Relaxed structures: amorphous Si80B20 oxynitride with 40% N

A learned potential made each cell by melting and quenching, and DFT then relaxed it at 0 K.

A cell of the glass, with its volume free (B8N24O36Si30), relaxed in r2SCAN+rVV10:
98
Lattice="11.0361 0 0 0 11.0361 0 0 0 11.0361" pbc="T T T"
Si 6.373 9.515 0.048
O 10.14 5.054 0.06
Si 0.634 5.51 0.277
N 9.428 8.281 0.326
Si 7.457 3.243 0.441
Si 5.376 1.146 0.761
Si 4.292 7.351 0.784
Si 0.032 8.384 0.792
O 3.96 1.864 1.082
O 1.44 4.403 1.114
O 8.734 2.629 1.244
N 1.41 0.859 1.377
O 6.723 4.27 1.408
N 0.64 6.879 1.419
N 7.236 9.595 1.486
O 4.871 6.052 1.567
Si 8.302 8.27 1.646
B 0.865 10.764 1.616
O 0.297 9.61 1.873
O 3.671 8.307 1.987
Si 2.742 1.552 2.105
O 6.06 0.802 2.223
Si 6.304 5.593 2.172
N 7.571 6.768 2.177
B 9.331 2.901 2.432
O 10.698 3.002 2.5
Si 1.045 3.775 2.545
B 1.096 6.564 2.743
Si 6.938 10.643 2.84
O 2.304 2.902 2.954
N 9.087 8.462 3.199
O 8.45 0.031 3.348
O 3.287 0.612 3.285
O 8.644 3.122 3.589
N 0.787 5.213 3.601
Si 3.454 8.109 3.617
O 6.111 5.166 3.744
Si 8.343 6.986 3.714
N 2.044 7.071 3.689
O 9.552 5.943 3.934
Si 9.301 9.892 4.107
N 6.296 9.876 4.226
O 4.622 7.199 4.256
B 10.524 5.165 4.423
O 10.786 10.455 4.359
B 1.948 5.84 4.456
N 3.455 9.463 4.655
Si 2.999 0.106 4.773
Si 5.759 6.248 4.914
N 7.228 7.194 4.997
Si 9.167 3.005 5.141
O 10.205 1.786 5.199
Si 7.118 8.857 5.406
Si 4.985 9.983 5.367
Si 0.052 0.512 5.538
O 1.647 0.684 5.454
O 2.531 5.31 5.501
N 10.304 4.332 5.575
N 8.678 9.489 5.716
N 4.313 0.445 5.835
N 7.824 3.07 6.149
N 5.17 5.535 6.342
O 0.22 8.664 6.367
O 5.845 9.036 6.427
N 3.633 3.063 6.631
B 7.785 4.289 6.601
Si 3.623 4.675 6.606
Si 9.917 9.506 6.917
O 8.303 5.439 6.985
O 10.518 11.025 6.974
Si 4.068 1.584 7.122
Si 9.985 5.084 7.085
O 0.001 6.283 7.244
B 4.911 6.134 7.65
Si 0.335 7.794 7.744
N 3.572 5.716 8.084
O 5.848 6.837 8.345
N 9.913 8.602 8.399
O 9.97 4.334 8.523
N 4.123 0.983 8.61
N 1.813 7.931 8.594
O 4.788 9.255 8.674
Si 2.556 6.485 9.236
Si 5.847 8.17 9.225
Si 4.197 10.607 9.417
O 8.686 6.511 9.491
B 1.85 8.995 9.647
N 7.346 8.98 9.634
Si 8.842 8.148 9.69
Si 9.168 4.994 9.797
O 1.274 5.635 9.834
O 2.707 10.001 9.842
O 7.946 4.014 10.142
O 0.827 8.87 10.549
O 3.228 6.905 10.672
N 5.518 8.036 10.925
N 5.233 10.767 10.857
O 6.409 2.125 11.029

A cell of the glass, with its volume free (B7N25O37Si32), relaxed in r2SCAN+rVV10:
101
Lattice="10.8805 0 0 0 10.8805 0 0 0 10.8805" pbc="T T T"
N 4.552 4.374 0.055
B 4.142 2.966 0.285
Si 10.679 8.847 0.375
B 9.674 0.758 0.507
O 5.303 8.903 0.465
B 4.95 7.555 0.562
N 1.537 8.858 0.57
O 10.044 10.317 0.789
N 9.919 7.406 1
O 7.588 5.828 1.133
Si 8.215 7.355 1.094
O 2.947 10.825 1.068
O 10.063 1.841 1.299
Si 0.118 6.07 1.261
O 4.568 2.293 1.43
Si 9.469 3.383 1.366
B 2.435 9.61 1.459
Si 4.313 5.185 1.587
N 4.306 6.922 1.643
O 10.311 4.717 1.836
O 7.989 3.396 2.048
N 2.848 4.692 2.309
Si 7.171 4.766 2.344
O 7.673 7.999 2.446
O 1.019 6.68 2.48
N 5.516 4.461 2.588
N 2.838 9.111 2.805
Si 4.856 2.899 2.907
Si 4.069 7.868 3.077
Si 2.133 5.889 3.321
B 2.606 3.849 3.474
O 10.24 3.105 3.658
O 7.642 5.438 3.709
O 3.452 2.847 3.788
O 5.476 8.32 3.789
O 5.844 2.092 3.862
Si 7.109 8.38 3.893
N 3.375 6.721 4.129
O 7.557 9.917 4.063
Si 1.967 9.52 4.222
N 1.612 4.579 4.313
O 0.315 9.489 4.535
Si 0.039 4.231 4.726
O 2.527 0.062 4.874
O 9.383 0.748 4.88
Si 9.546 2.328 4.921
O 8.039 2.936 4.941
O 9.916 5.508 4.939
Si 8.308 5.823 5.099
N 7.913 7.514 5.208
Si 6.597 2.26 5.26
Si 8.097 10.733 5.326
B 3.014 7.236 5.451
N 2.137 8.322 5.462
N 6.808 0.726 5.946
N 10.641 3.117 6.011
Si 0.614 8.828 6.088
O 7.623 5.13 6.397
Si 2.466 0.193 6.497
O 8.632 9.811 6.51
O 3.503 6.695 6.584
Si 8.683 8.216 6.563
N 10.353 7.791 6.799
N 6.209 2.791 6.882
N 1.116 10.073 7.11
O 3.872 10.442 7.122
B 6.764 1.424 7.206
N 1.86 1.583 7.317
Si 0.495 2.648 7.461
Si 7.2 4.026 7.532
O 8.318 7.79 8.114
Si 0.848 0.413 8.236
N 10.374 1.407 8.221
Si 3.115 6.769 8.159
O 7.429 1.015 8.31
N 8.615 3.333 8.261
O 1.58 6.275 8.396
Si 9.927 7.49 8.492
Si 4.256 9.693 8.522
O 0.786 3.818 8.583
O 4.143 5.608 8.623
O 5.787 9.07 8.644
Si 8.822 1.716 8.842
N 3.077 8.401 8.866
N 6.859 4.874 9.029
N 9.847 5.842 9.035
Si 0.602 5.285 9.24
Si 8.617 4.624 9.402
N 10.859 8.542 9.514
N 1.661 10.817 9.639
Si 5.33 5.336 9.703
Si 1.656 9.054 9.696
O 4.285 10.846 9.665
Si 6.269 8.387 10.05
O 8.854 1.03 10.328
N 5.553 6.872 10.348
O 3.258 2.233 10.401
Si 3.02 0.61 10.451
O 9.168 3.846 10.702
O 7.779 8.28 10.671
O 0.958 5.561 10.819

A cell of the glass, with its volume free (B8N24O36Si30), relaxed in r2SCAN+rVV10:
98
Lattice="10.3328 0 0 0 10.3328 0 0 0 10.3328" pbc="T T T"
N 0.77 0.959 0.065
O 6.458 1.975 0.141
O 9.526 8.982 0.092
O 5.507 9.583 0.104
O 8.11 6.56 0.234
Si 6.633 5.899 0.332
Si 2.09 10.246 0.429
O 8.425 0.844 0.627
N 6.403 4.314 0.941
N 1.837 8.64 0.981
B 7.369 1.534 1.062
N 1.855 3.203 1.102
Si 3.882 6.359 1.123
N 5.508 6.993 1.063
N 3.945 4.717 1.16
Si 5.796 8.648 1.388
O 3.069 0.543 1.535
B 3.277 3.508 1.494
O 7.363 8.74 1.766
B 5.148 4.238 2.011
O 0.186 5.074 2.108
O 9.571 2.734 2.157
Si 0.653 3.522 2.245
N 4.378 2.905 2.286
O 7.215 1.774 2.409
O 4.858 9.277 2.537
Si 2.005 8.036 2.615
N 3.147 6.729 2.658
Si 3.613 10.241 2.941
O 0.544 7.537 2.991
O 8.573 6.652 3.101
Si 7.986 8.168 3.146
Si 10.116 6.145 3.232
Si 8.455 2.357 3.284
N 5.39 5.022 3.367
B 4.584 2.236 3.531
O 9.04 9.27 3.642
O 1.277 3.176 3.712
N 2.479 9.251 3.74
O 3.94 1.099 3.938
Si 3.942 5.826 3.956
O 6.711 8.098 4.106
N 7.968 3.621 4.446
N 9.145 1.441 4.54
O 5.485 2.66 4.486
Si 6.303 4.056 4.495
N 0.369 5.526 4.691
Si 9.374 10.154 4.945
Si 1.245 4.108 5.029
N 2.993 4.741 5.093
O 4.556 6.826 5.107
Si 5.832 7.786 5.38
Si 1.94 9.162 5.386
O 0.554 9.966 5.491
Si 8.916 2.718 5.693
O 1.763 7.565 5.709
O 5.087 9.191 5.775
O 9.525 7.445 5.921
Si 0.531 6.574 6.014
O 5.882 4.646 6.107
N 0.121 3.364 6.246
N 8.338 9.689 6.26
Si 4.051 4.459 6.399
N 6.917 7.123 6.546
Si 8.352 8.064 6.816
B 4.209 9.141 6.814
N 2.873 9.628 6.79
O 8.017 2.014 6.894
O 3.908 2.922 6.868
Si 7.03 5.576 7.307
O 0.692 5.67 7.368
Si 8.127 0.503 7.498
N 8.416 4.785 7.612
Si 10.051 4.333 7.681
N 4.013 5.421 7.79
N 4.713 8.509 8.081
B 2.351 9.407 8.164
O 4.789 0.9 8.332
Si 4.123 2.347 8.374
O 8.718 7.779 8.354
O 6.984 10.129 8.387
O 9.405 0.53 8.488
O 1.498 8.366 8.465
Si 4.395 6.921 8.629
B 4.994 4.792 8.703
Si 5.476 9.877 8.871
O 0.259 3.507 9.041
N 5.965 5.908 8.955
O 2.677 2.402 9.06
N 5.195 3.478 9.134
O 2.79 10.092 9.269
Si 1.319 2.58 9.916
N 3.242 6.887 9.932
Si 9.224 7.496 9.852
Si 1.688 7.591 9.924
O 0.318 6.714 10.011
Si 9.596 0.236 10.067
B 6.065 3.267 10.311

A cell of the glass, with its volume free (B8N24O36Si30), relaxed in r2SCAN+rVV10:
98
Lattice="10.6754 0 0 0 10.6754 0 0 0 10.6754" pbc="T T T"
Si 3.807 6.731 0.045
Si 1.192 0.205 0.253
Si 4.131 9.851 0.312
Si 8.806 10.271 0.382
Si 4.973 2.816 0.767
N 0.392 4.335 0.836
O 2.473 6.246 0.821
O 0.073 7.079 0.844
N 6.542 2.192 0.873
O 9.175 8.818 0.996
N 2.663 10.333 1.032
B 7.98 2.032 1.126
N 9.085 2.955 1.188
N 5.065 6.583 1.195
Si 1.019 5.835 1.342
Si 6.089 7.991 1.28
N 5.554 9.729 1.33
N 1.24 1.538 1.379
N 8.082 0.603 1.465
O 4.634 4.222 1.468
O 4.325 1.546 1.615
B 9.872 7.797 1.601
Si 6.337 0.627 1.753
Si 0.118 2.812 1.782
B 4.641 5.48 2.042
Si 2.877 0.958 2.299
O 7.045 7.733 2.566
N 9.641 7.473 2.996
N 1.072 5.798 3.054
N 4.008 5.729 3.299
O 6.493 1.05 3.359
O 2.746 2.208 3.407
O 0.267 2.921 3.43
O 4.477 8.195 3.537
Si 8.196 8.126 3.63
O 3.525 10.602 3.572
O 8.423 9.724 3.76
B 3.897 7.062 3.88
Si 2.457 5.594 4.032
Si 10.421 6.314 3.983
Si 7.243 0.003 4.342
Si 1.625 2.787 4.366
Si 4.457 9.59 4.397
O 9.27 5.267 4.563
O 6.064 9.647 4.579
O 2.825 7.034 4.765
N 2.074 4.34 5.031
O 8.016 7.449 5.131
O 0.282 6.899 5.426
O 7.813 0.536 5.726
Si 8.286 5.915 5.688
O 6.837 5.22 5.892
N 1.594 2.216 5.981
O 4.206 9.441 6.011
Si 1.705 3.888 6.601
B 0.825 7.017 6.654
O 1.716 10.305 6.735
N 4.77 6.788 6.939
O 8.986 2.292 7.04
O 1.862 6.172 7.096
Si 8.292 0.851 7.208
Si 1.876 1.152 7.216
O 0.201 4.112 7.189
Si 5.864 5.496 7.173
O 8.984 5.888 7.183
Si 4.735 8.519 7.26
O 5.042 4.157 7.563
N 0.419 8.1 7.557
Si 3.274 6.663 7.837
Si 10.18 2.875 7.918
O 2.579 3.83 7.942
Si 9.595 8.758 7.921
N 9.494 10.431 7.894
N 3.153 8.331 8.021
Si 1.745 9.217 7.967
O 6.93 1.042 8.112
O 3.235 1.335 8.096
N 6.069 9.023 8.249
O 0.556 1.598 8.251
O 6.786 5.75 8.5
Si 8.326 6.174 8.673
N 8.424 7.897 8.704
Si 3.931 4.126 8.774
B 10.58 0.192 8.984
Si 6.198 10.558 8.971
B 4.022 1.493 9.214
O 9.595 3.224 9.334
N 3.706 5.776 9.269
B 7.16 8.495 9.334
N 1.237 10.163 9.274
N 4.723 0.298 9.725
N 4.234 2.806 9.841
O 7.538 9.96 9.887
O 8.916 5.491 10.032
N 10.132 0.353 10.374
O 3.881 8.328 10.44
O 6.771 7.783 10.471
Si 9.578 4.122 10.671

A cell of the glass, with its volume free (B7N25O37Si32), relaxed in r2SCAN+rVV10:
101
Lattice="10.7384 0 0 0 10.7384 0 0 0 10.7384" pbc="T T T"
N 8.014 2.562 0.027
Si 4.111 4.465 0.02
Si 3.392 7.558 0.181
Si 9.693 2.896 0.26
O 9.945 6.513 0.433
O 6.973 8.409 0.516
N 1.768 7.451 0.717
Si 5.754 9.461 0.793
O 10.214 1.562 1.044
N 6.223 0.382 1.311
B 10.334 5.508 1.288
N 4.357 8.466 1.259
N 9.784 4.194 1.373
O 6.833 4.681 1.415
O 4.005 3.886 1.561
O 1.923 2.122 1.882
B 1.708 6.687 1.956
O 0.657 5.807 2.152
Si 0.438 1.657 2.318
Si 5.833 1.359 2.632
Si 3.083 3.015 2.587
B 9.669 3.81 2.762
Si 7.065 4.236 2.932
N 2.82 6.702 2.926
Si 4.032 8.015 2.876
O 0.487 0.188 3.003
O 6.789 2.61 2.982
N 4.162 1.679 3.128
N 10.539 2.863 3.392
N 8.65 4.587 3.468
O 5.46 7.572 3.502
O 3.681 9.513 3.493
N 2.287 4.168 3.636
O 6.063 5.033 3.926
B 2.759 5.548 3.898
Si 4.047 0.238 4.06
O 5.876 0.29 4.086
O 9.202 9.407 4.084
O 10.371 7.012 4.288
Si 10.654 10.153 4.289
Si 0.794 3.675 4.548
Si 9.273 5.776 4.497
Si 6.248 6.552 4.487
N 7.914 6.881 4.729
N 1.104 9.08 4.913
O 3.068 5.8 5.195
Si 8.429 8.463 5.221
N 10.418 4.777 5.408
Si 6.767 0.18 5.538
O 10.499 0.46 5.491
N 3.399 0.159 5.628
O 1.373 2.584 5.594
Si 0.243 7.778 5.613
O 7.1 9.336 5.637
O 8.081 1.047 5.823
O 5.496 6.748 5.868
Si 2.271 9.604 6.054
O 3.201 8.27 6.248
Si 2.782 6.7 6.502
N 9.571 8.249 6.497
N 5.649 0.819 6.638
B 4.274 0.393 6.745
Si 9.473 0.8 6.679
N 1.088 6.801 6.722
Si 0.024 5.423 6.997
Si 0.894 2.662 7.152
O 10.061 2.156 7.289
Si 5.353 6.814 7.447
N 1.542 10.02 7.546
N 1.011 4.274 7.641
O 3.832 6.213 7.673
O 9.364 5.82 7.786
O 9.305 10.394 7.815
B 6.114 1.129 7.938
O 6.631 6.07 8.043
O 5.365 8.361 7.958
N 3.895 0.056 8.09
Si 9.488 8.792 8.18
N 1.939 2.136 8.31
Si 2.301 0.597 8.52
Si 8.093 6.285 8.759
Si 4.477 9.39 8.789
Si 1.527 9.228 9.043
N 6.488 1.296 9.122
N 8.291 7.981 9.13
N 0.178 8.286 9.216
Si 1.37 4.043 9.287
O 3.124 8.408 9.396
O 1.103 5.676 9.655
O 0.046 3.286 9.894
O 7.984 5.123 9.884
O 1.869 10.558 9.932
O 2.818 3.884 10.02
O 5.524 3.951 10.131
O 5.19 9.86 10.086
Si 0.499 6.997 10.314
B 7.885 8.939 10.274
N 8.277 10.268 10.304
Si 7.384 0.901 10.506
Si 7.076 4.036 10.667
O 4.078 6.111 10.668

A cell of the glass, with its volume free (B8N24O36Si30), relaxed in r2SCAN+rVV10:
98
Lattice="10.5067 0 0 0 10.5067 0 0 0 10.5067" pbc="T T T"
B 2.548 0.648 0.107
N 4.054 5.724 0.136
B 5.529 5.535 0.225
Si 0.181 5.049 0.525
B 2.428 8.834 0.572
O 1.07 8.957 0.857
O 7.51 9.363 0.943
O 3.202 1.498 0.965
N 9.261 4.572 1.132
N 6.298 5.401 1.439
Si 3.054 6.197 1.438
N 3.189 7.918 1.358
N 1.407 5.71 1.679
N 9.765 0 1.917
Si 7.91 4.908 1.954
Si 4.182 1.217 2.267
O 5.642 1.92 2.307
Si 0.365 9.275 2.297
Si 8.412 9.527 2.281
B 9.575 1.313 2.42
O 5.696 7.749 2.413
O 4.478 10.139 2.358
O 8.221 1.579 2.488
Si 4.293 8.566 2.469
O 3.929 5.714 2.717
O 0.126 2.042 2.841
Si 5.53 6.131 2.803
N 9.546 8.244 2.765
B 1.26 5.006 2.859
O 7.331 3.833 3.048
O 8.115 6.078 3.135
Si 6.959 2.298 3.186
O 1.445 9.616 3.445
O 3.398 1.749 3.557
O 7.644 9.815 3.709
N 1.102 4.345 3.936
Si 9.01 7.137 3.888
O 3.675 8.115 3.9
Si 0.46 2.855 4.226
N 5.562 6.156 4.551
B 1.9 9.354 4.735
N 6.904 2.136 4.923
O 9.51 2.987 4.9
Si 4.118 7.015 5.004
O 7.679 7.637 4.982
Si 2.952 1.373 5.08
O 9.974 6.682 5.086
O 1.422 1.929 5.186
Si 7.295 9.324 5.226
O 2.903 6.038 5.294
N 2.896 10.189 5.342
O 1.293 8.397 5.493
N 5.768 10.02 5.538
Si 8.11 3.22 5.615
O 7.745 4.816 5.609
Si 6.879 6.177 5.609
Si 5.877 1.223 5.967
N 4.243 1.72 6.194
Si 0.409 7.306 6.258
O 4.276 7.976 6.305
Si 4.218 9.596 6.274
O 2.949 3.807 6.543
O 8.371 9.551 6.455
Si 2.673 5.358 6.75
O 8.408 2.734 7.123
N 1.176 6.087 7.204
N 6.502 6.536 7.194
O 5.427 3.804 7.269
O 6.583 1.062 7.424
Si 3.955 2.836 7.536
N 10.222 8.017 7.744
O 4.074 10.055 7.828
Si 5.517 5.251 7.925
N 3.862 5.77 7.919
Si 8.933 9.156 7.976
Si 8.883 1.984 8.443
O 2.548 2.613 8.505
N 9.562 0.222 8.642
Si 0.744 6.901 8.658
O 10.265 2.746 8.751
Si 6.501 7.307 8.766
O 4.817 2.181 8.933
Si 6.202 1.38 8.978
N 7.651 8.6 9.053
Si 3.728 6.745 9.278
O 2.193 7.376 9.34
N 4.955 7.974 9.273
Si 4.513 9.611 9.329
B 0.173 0.441 9.41
Si 1.251 2.695 9.397
N 6.228 5.69 9.449
O 7.643 2.019 9.498
O 10.479 6.157 9.835
N 5.97 10.417 9.834
N 1.208 1.028 10.06
B 7.071 9.499 10.162
N 3.1 9.861 10.299
O 1.221 3.903 10.432
